Relaxed structures from a DFT study of an N dangling bond (backed by two Si) near the interface of Si3N4 on the polar faces of GaN

They can include metastable forms and reference structures, such as a clean host or a free molecule. Learned potentials proposed many of the starting structures, and made any amorphous part.

A reaction's end (Ga75H22N146Si50, net moment 1 μB), relaxed in HSE06:
293
Lattice="11.4786 0 0 -0.4415 11.4701 0 -0.2932 -0.2245 23.9293" pbc="T T T"
H 7.24 10.303 0.02
N 10.155 1.235 0.441
N 0.024 6.634 0.535
N 9.177 4.409 0.679
N 6.988 1.969 0.812
N 3.833 2.718 0.833
N 0.756 3.571 0.83
N 6.126 4.985 0.757
N 2.16 8.862 0.833
N 10.532 9.64 0.787
N 4.298 11.092 0.773
N 1.68 0.437 0.856
N 3.05 5.781 0.88
N 8.3 7.362 0.925
N 5.26 8.083 0.896
N 7.412 10.406 1.007
Ga 8.734 2.504 1.249
Ga 10.129 7.844 1.348
Ga 9.225 10.976 1.316
Ga 6.524 0.274 1.446
Ga 3.37 0.906 1.45
Ga 0.397 1.686 1.357
Ga 5.685 3.178 1.405
Ga 10.945 4.879 1.41
Ga 4.748 6.265 1.413
Ga 1.774 7.034 1.363
Ga 0.835 10.187 1.391
Ga 2.576 4.087 1.462
Ga 7.84 5.566 1.452
Ga 3.911 9.342 1.491
Ga 6.994 8.619 1.559
N 0.348 1.747 3.334
N 8.792 2.51 3.267
N 10.961 4.837 3.332
N 1.685 7.094 3.349
N 10.1 7.85 3.31
N 9.214 10.943 3.296
N 6.527 0.199 3.399
N 3.47 0.952 3.401
N 5.648 3.266 3.366
N 2.563 4.004 3.404
N 7.869 5.554 3.374
N 4.811 6.321 3.383
N 3.904 9.368 3.41
N 0.808 10.127 3.363
N 6.997 8.617 3.463
Ga 1.676 0.456 3.981
Ga 10.085 1.242 3.989
Ga 7.007 2 3.952
Ga 3.895 2.738 4.024
Ga 0.796 3.514 3.994
Ga 9.205 4.272 3.977
Ga 6.097 5.034 4.017
Ga 3.018 5.81 3.975
Ga -0.058 6.605 4.013
Ga 8.346 7.338 4.014
Ga 2.116 8.865 4.019
Ga 10.524 9.651 3.974
Ga 7.45 10.431 4.005
Ga 5.223 8.087 4.055
Ga 4.338 11.161 4.053
N 7.002 1.991 5.926
N 0.803 3.515 5.949
N 9.209 4.279 5.929
N 3.016 5.809 5.942
N 10.522 9.651 5.934
N 1.682 0.461 5.956
N 10.087 1.227 5.953
N 3.896 2.746 5.974
N 6.11 5.036 5.959
N -0.072 6.586 5.959
N 8.337 7.347 5.955
N 5.221 8.099 5.989
N 2.125 8.879 5.967
N 7.448 10.418 5.957
N 4.338 11.163 5.997
Ga 6.554 0.213 6.595
Ga 3.44 0.969 6.617
Ga 0.374 1.735 6.617
Ga 8.757 2.496 6.581
Ga 5.668 3.247 6.587
Ga 2.571 4.027 6.594
Ga 10.973 4.792 6.587
Ga 7.879 5.556 6.561
Ga 4.778 6.303 6.595
Ga 1.707 7.088 6.589
Ga 10.097 7.881 6.598
Ga 6.998 8.628 6.574
Ga 3.889 9.374 6.609
Ga 0.803 10.155 6.615
Ga 9.21 10.915 6.607
N 8.753 2.501 8.534
N 5.662 3.24 8.539
N 10.986 4.794 8.539
N 7.875 5.568 8.498
N 4.783 6.291 8.543
N 1.712 7.091 8.531
N 10.103 7.907 8.547
N 6.991 8.63 8.518
N 3.887 9.36 8.548
N 6.543 0.198 8.557
N 3.441 0.969 8.572
N 0.383 1.731 8.59
N 2.573 4.022 8.552
N 0.81 10.151 8.586
N 9.209 10.912 8.568
Ga 9.2 4.304 9.125
Ga -0.059 6.605 9.134
Ga 8.329 7.357 9.118
Ga 5.229 8.085 9.137
Ga 10.081 1.232 9.189
Ga 6.988 1.983 9.184
Ga 3.892 2.754 9.21
Ga 0.829 3.518 9.233
Ga 6.123 5.02 9.153
Ga 3.008 5.803 9.195
Ga 2.128 8.862 9.217
Ga 7.437 10.401 9.186
Ga 4.314 11.144 9.173
Ga 1.701 0.445 9.275
Ga 10.54 9.682 9.279
N 8.339 7.379 11.033
N 10.057 1.246 11.13
N 9.195 4.342 11.05
N 6.137 4.985 11.104
N 3.001 5.806 11.141
N -0.064 6.639 11.053
N 5.241 8.048 11.074
N 4.276 11.093 11.109
N 6.988 1.965 11.153
N 3.892 2.759 11.166
N 0.825 3.531 11.229
N 2.14 8.836 11.175
N 7.424 10.396 11.156
N 1.712 0.428 11.254
N 10.548 9.744 11.313
Ga 10.959 4.87 11.644
Ga 6.471 0.16 11.714
Ga 8.769 2.567 11.696
Ga 7.867 5.625 11.711
Ga 4.793 6.252 11.702
Ga 10.085 7.898 11.729
Ga 6.993 8.587 11.702
Ga 3.926 9.282 11.744
Ga 0.349 1.715 11.839
Ga 5.661 3.219 11.772
Ga 1.67 7.055 11.813
Ga 3.484 0.964 11.854
Ga 2.6 4.055 11.915
Ga 9.123 11.003 11.858
Ga 0.924 10.107 12.002
H 3.734 1.113 13.438
H 0.208 1.52 13.382
N 6.103 0.013 13.548
N 8.944 2.952 13.549
N 10.801 5.199 13.577
N 8.085 5.772 13.626
N 5.013 6.094 13.598
N 9.989 7.814 13.626
N 6.976 8.273 13.592
N 1.393 7.133 13.736
N 4.052 8.675 13.739
N 2.942 4.278 13.793
N 9.021 -0.001 13.935
N 5.568 3.129 13.869
H -0.013 4.535 14
N 1.56 9.815 13.957
H 6.535 3.386 14.097
Si 9.162 4.575 14.066
Si 8.395 7.412 14.147
H 4.26 9.608 14.123
Si 5.489 7.602 14.191
Si -0.225 6.837 14.26
Si 4.542 4.645 14.353
H 0.461 2.648 14.458
Si 2.376 8.338 14.478
H 9.318 10.974 14.484
Si 5.604 1.338 14.583
Si 6.955 11.18 14.619
Si 8.838 1.715 14.71
N 0.56 3.393 15.149
N 7.259 1.373 15.283
Si 2.177 3.912 15.267
Si 0.893 10.596 15.253
N 1.52 0.802 15.509
N 9.241 4.345 15.732
N 10.67 10.647 15.676
N 3.364 2.741 15.843
N 4.654 0.464 15.898
N 10.102 1.839 15.905
N 5.686 7.645 15.902
N 8.46 7.855 15.853
N 6.583 10.174 15.923
N -0.399 6.788 16.01
N 4.67 4.839 16.084
Si 10.628 3.457 16.166
N 2.799 8.04 16.167
Si -0.101 0.803 16.28
Si 3.02 1.179 16.278
H 9.095 5.135 16.343
H 7.048 4.105 16.388
N 1.934 5.255 16.399
Si 7.03 8.587 16.434
Si 9.798 7.584 16.894
Si 4.37 7.927 16.896
N 1.282 10.024 16.892
Si 5.266 10.865 16.914
Si 4.523 3.345 16.981
H 6.386 2.039 17.071
Si 3.423 5.397 17.205
Si 0.48 5.751 17.151
Si -0.368 10.197 17.296
N 4.239 9.576 17.518
N 11.067 4.21 17.612
Si 2.506 9.162 17.595
N 5.656 2.337 17.721
H 6.8 6.062 17.846
N 2.583 1.357 17.922
N 10.295 8.914 17.934
N -0.149 0.313 18.001
N 9.394 6.43 18.085
N 4.05 6.7 18.099
N 7.077 8.768 18.148
N 6.835 0.118 18.172
N 3.487 4.005 18.201
H 2.03 0.619 18.329
N 0.595 6.748 18.583
H 8.732 2.142 18.681
Si 7.923 5.993 18.795
Si 2.669 2.727 18.937
Si 7.36 10.361 18.874
Si 10.056 3.89 19.046
N 9.646 2.208 19.117
Si 5.889 1.272 19.153
N 8.35 4.428 19.336
N 2.104 8.846 19.329
Si 10.36 0.684 19.417
Si 10.561 6.513 19.372
N 8.971 10.673 19.493
Si 10.101 9.297 19.633
Si 6.497 8.123 19.713
Si 4.269 6.276 19.819
Si 1.596 7.265 19.932
N 4.971 -0.073 19.953
N 1.298 3.03 19.966
N 3.814 2.288 20.116
N 10.925 4.978 20.072
N 5.42 4.902 20.172
N 7.493 6.859 20.246
N 2.557 5.861 20.266
N 9.889 7.774 20.313
N 4.89 7.923 20.265
N 6.634 9.752 20.312
N 6.393 2.479 20.359
Si 7.105 4.045 20.433
N 2.133 0.319 20.501
Si 1.12 4.658 20.608
N -0.032 9.89 20.581
Si 1.713 10.062 20.571
Si 3.766 0.728 20.798
Si 4.891 3.362 20.753
Si 4.777 9.737 20.798
Si 1.126 1.601 21.05
N 10.986 0.935 21.135
H -0.389 10.702 21.097
N 0.688 7.362 21.543
Si 8.686 7.372 21.465
H 0.143 8.221 21.493
N 3.134 9.886 21.665
Si 7.257 10.091 21.91
N 8.365 0.277 22.149
N 7.358 4.301 22.17
N 0.766 4.829 22.317
N 8.194 8.741 22.318
N 4.512 3.63 22.41
N 9.538 6.026 22.357
N 5.525 10.146 22.396
H 7.563 0.821 22.482
N 4.067 0.936 22.472
Si 9.802 1.256 22.502
N 1.67 2.302 22.535
N 10.115 3.032 22.521
H 5.482 6.116 22.558
Si -0.175 6.234 22.638
Si 8.964 4.395 22.833
Si 5.78 4.719 22.935
Si 3.421 2.405 23.042
Si 0.373 3.352 23.037
Si 4.048 10.827 22.952
H 1.923 8.64 23.743
H 10.17 9.4 23.698
H 7.956 7.297 23.845
H 5.007 7.912 23.808

A reaction's end (Ga75H20N146Si50, net moment 1 μB), relaxed in HSE06:
291
Lattice="11.4786 0 0 -0.4415 11.4701 0 -0.2932 -0.2245 23.9293" pbc="T T T"
H 7.246 10.293 0.025
N 10.162 1.23 0.445
N 0.028 6.629 0.538
N 9.182 4.401 0.676
N 6.997 1.96 0.812
N 3.842 2.715 0.828
N 0.763 3.566 0.833
N 6.139 4.977 0.759
N 2.167 8.856 0.837
N 10.54 9.635 0.791
N 4.305 11.084 0.778
N 1.687 0.432 0.858
N 3.058 5.775 0.88
N 8.308 7.356 0.93
N 5.267 8.076 0.899
N 7.419 10.399 1.012
Ga 8.741 2.498 1.253
Ga 9.232 10.97 1.321
Ga 3.378 0.903 1.449
Ga 0.405 1.68 1.36
Ga 5.693 3.169 1.405
Ga 10.95 4.873 1.411
Ga 4.757 6.258 1.414
Ga 1.782 7.027 1.365
Ga 10.136 7.84 1.353
Ga 0.843 10.182 1.395
Ga 6.53 0.267 1.451
Ga 2.585 4.081 1.462
Ga 7.85 5.56 1.456
Ga 3.918 9.335 1.495
Ga 7.001 8.611 1.565
N 0.355 1.741 3.337
N 8.798 2.504 3.27
N 10.967 4.831 3.333
N 10.107 7.845 3.314
N 9.22 10.937 3.3
N 6.534 0.193 3.403
N 3.478 0.947 3.402
N 5.655 3.259 3.366
N 2.571 3.998 3.405
N 7.877 5.548 3.378
N 4.818 6.314 3.385
N 1.692 7.088 3.351
N 3.911 9.362 3.414
N 0.815 10.121 3.367
N 7.004 8.61 3.467
Ga 1.684 0.451 3.983
Ga 10.092 1.236 3.992
Ga 7.013 1.994 3.957
Ga 3.903 2.732 4.027
Ga 0.803 3.509 3.995
Ga 9.212 4.266 3.982
Ga 6.104 5.027 4.019
Ga 3.026 5.804 3.978
Ga -0.051 6.599 4.015
Ga 8.352 7.332 4.019
Ga 2.123 8.859 4.022
Ga 10.531 9.646 3.978
Ga 7.456 10.426 4.01
Ga 5.23 8.081 4.06
Ga 4.345 11.156 4.056
N 7.008 1.985 5.93
N 9.216 4.273 5.933
N 3.023 5.803 5.945
N 10.527 9.645 5.937
N 1.689 0.456 5.958
N 10.092 1.221 5.956
N 3.904 2.74 5.977
N 0.81 3.51 5.951
N 6.116 5.03 5.962
N -0.066 6.58 5.962
N 8.343 7.342 5.96
N 5.228 8.093 5.994
N 2.132 8.872 5.97
N 7.454 10.412 5.961
N 4.344 11.157 6
Ga 6.56 0.207 6.601
Ga 3.447 0.963 6.621
Ga 0.38 1.73 6.619
Ga 8.762 2.491 6.585
Ga 5.674 3.241 6.593
Ga 2.578 4.021 6.598
Ga 10.981 4.787 6.59
Ga 7.884 5.55 6.565
Ga 4.785 6.296 6.599
Ga 1.714 7.082 6.592
Ga 10.103 7.875 6.601
Ga 7.004 8.623 6.58
Ga 3.896 9.369 6.614
Ga 0.809 10.149 6.616
Ga 9.215 10.909 6.612
N 8.758 2.495 8.539
N 5.668 3.234 8.545
N 10.993 4.789 8.542
N 7.88 5.563 8.502
N 4.79 6.286 8.547
N 1.719 7.085 8.534
N 6.997 8.627 8.525
N 6.547 0.194 8.563
N 3.448 0.963 8.576
N 0.389 1.728 8.59
N 2.58 4.016 8.557
N 10.109 7.901 8.55
N 3.894 9.356 8.554
N 0.815 10.144 8.585
N 9.212 10.907 8.573
Ga 9.206 4.299 9.126
Ga -0.053 6.599 9.137
Ga 8.334 7.353 9.121
Ga 5.235 8.079 9.142
Ga 10.087 1.226 9.191
Ga 6.993 1.977 9.193
Ga 3.899 2.747 9.219
Ga 0.836 3.512 9.238
Ga 6.128 5.014 9.159
Ga 3.015 5.798 9.199
Ga 2.133 8.857 9.218
Ga 7.44 10.399 9.196
Ga 4.32 11.14 9.183
Ga 1.705 0.439 9.273
Ga 10.546 9.677 9.281
N 8.344 7.375 11.036
N 10.065 1.241 11.13
N 9.202 4.339 11.05
N 6.143 4.979 11.113
N 3.008 5.802 11.146
N -0.058 6.633 11.056
N 5.247 8.041 11.079
N 4.28 11.09 11.121
N 1.71 0.42 11.243
N 6.995 1.96 11.164
N 3.899 2.752 11.175
N 0.833 3.527 11.235
N 2.145 8.83 11.176
N 7.422 10.398 11.169
N 10.552 9.738 11.313
Ga 10.965 4.865 11.648
Ga 6.467 0.162 11.74
Ga 8.78 2.563 11.695
Ga 7.874 5.62 11.714
Ga 4.8 6.246 11.711
Ga 10.092 7.893 11.73
Ga 6.999 8.584 11.704
Ga 3.93 9.277 11.743
Ga 0.356 1.708 11.839
Ga 5.668 3.212 11.778
Ga 1.676 7.05 11.815
Ga 3.475 0.955 11.871
Ga 2.611 4.05 11.922
Ga 9.129 10.999 11.862
Ga 0.927 10.104 11.998
H 3.637 1.082 13.444
H 0.227 1.513 13.385
N 8.977 2.947 13.544
N 6.096 0.042 13.585
N 10.804 5.202 13.581
N 8.091 5.766 13.63
N 5.025 6.091 13.609
N 9.996 7.813 13.628
N 6.986 8.272 13.594
N 1.401 7.13 13.739
N 4.062 8.672 13.74
N 2.961 4.286 13.799
N 9.048 -0.014 13.924
N 5.597 3.137 13.899
H -0.01 4.537 14.002
N 1.57 9.811 13.96
H 6.563 3.419 14.1
Si 9.168 4.569 14.073
Si 8.403 7.408 14.147
H 4.272 9.607 14.116
Si 5.499 7.602 14.193
Si -0.217 6.835 14.261
Si 4.56 4.644 14.37
H 0.463 2.656 14.457
Si 2.386 8.336 14.48
H 9.339 10.953 14.473
Si 5.696 1.387 14.649
Si 6.981 11.185 14.62
Si 8.882 1.71 14.705
N 0.56 3.408 15.143
N 7.327 1.369 15.29
Si 2.174 3.925 15.262
Si 0.902 10.588 15.258
N 1.534 0.791 15.523
N 9.221 4.321 15.738
N 10.68 10.641 15.681
N 3.34 2.744 15.839
N 10.133 1.835 15.907
N 5.698 7.645 15.904
N 8.471 7.851 15.853
N 6.602 10.172 15.922
N 4.723 0.562 15.986
N -0.387 6.785 16.011
N 4.702 4.815 16.105
Si 10.629 3.462 16.167
N 2.811 8.043 16.169
Si -0.086 0.795 16.29
Si 3.012 1.193 16.31
H 9.05 5.102 16.355
N 1.952 5.26 16.403
Si 7.043 8.583 16.435
Si 9.807 7.578 16.894
Si 4.382 7.935 16.895
N 1.29 10.016 16.897
Si 5.313 10.873 16.933
Si 4.488 3.318 16.98
Si 3.445 5.399 17.21
Si 0.493 5.751 17.154
Si -0.361 10.186 17.3
N 4.253 9.592 17.504
N 11.073 4.213 17.611
Si 2.519 9.165 17.6
N 5.497 2.238 17.779
H 6.809 6.053 17.835
N 2.55 1.367 17.944
N 10.302 8.906 17.938
N -0.141 0.3 18.009
N 9.401 6.429 18.084
N 4.065 6.708 18.1
N 6.878 0.095 18.178
N 3.485 4.013 18.216
N 7.089 8.756 18.152
H 1.933 0.659 18.313
H 8.773 2.127 18.597
N 0.6 6.745 18.589
Si 7.93 5.992 18.788
Si 7.388 10.338 18.886
Si 2.655 2.736 18.957
Si 10.062 3.883 19.046
Si 5.924 1.219 19.128
N 9.648 2.2 19.111
N 8.353 4.424 19.324
N 2.117 8.843 19.333
Si 10.367 0.68 19.425
Si 10.563 6.511 19.372
N 8.987 10.662 19.507
Si 10.116 9.29 19.64
Si 6.5 8.116 19.718
Si 4.268 6.284 19.822
Si 1.6 7.263 19.937
N 4.979 -0.064 19.959
N 1.254 3.028 19.955
N 10.917 4.979 20.075
N 3.725 2.326 20.206
N 5.418 4.913 20.17
N 7.495 6.849 20.245
N 6.36 2.501 20.27
N 2.56 5.86 20.27
N 9.891 7.768 20.316
N 4.892 7.926 20.269
N 6.642 9.744 20.318
Si 7.1 4.055 20.414
N 2.138 0.309 20.513
Si 1.107 4.653 20.611
N -0.021 9.878 20.59
Si 1.724 10.058 20.577
Si 4.87 3.376 20.739
Si 3.768 0.74 20.804
Si 4.781 9.736 20.805
N 10.99 0.928 21.138
Si 1.132 1.599 21.052
H -0.378 10.694 21.101
N 0.69 7.357 21.548
Si 8.688 7.363 21.468
H 0.148 8.219 21.5
N 3.144 9.877 21.671
Si 7.263 10.082 21.916
N 8.37 0.27 22.159
N 7.367 4.271 22.154
N 0.766 4.826 22.32
N 8.196 8.729 22.323
N 4.54 3.623 22.412
N 9.539 6.017 22.359
N 5.533 10.141 22.401
H 7.58 0.794 22.55
N 4.08 0.928 22.479
Si 9.81 1.248 22.506
N 1.676 2.302 22.535
N 10.125 3.023 22.522
H 5.519 6.107 22.559
Si -0.174 6.23 22.643
Si 8.971 4.382 22.828
Si 5.8 4.707 22.938
Si 3.433 2.402 23.033
Si 0.38 3.346 23.041
Si 4.055 10.82 22.958
H 1.93 8.635 23.746
H 10.179 9.395 23.702
H 5.015 7.907 23.811
H 7.964 7.292 23.85
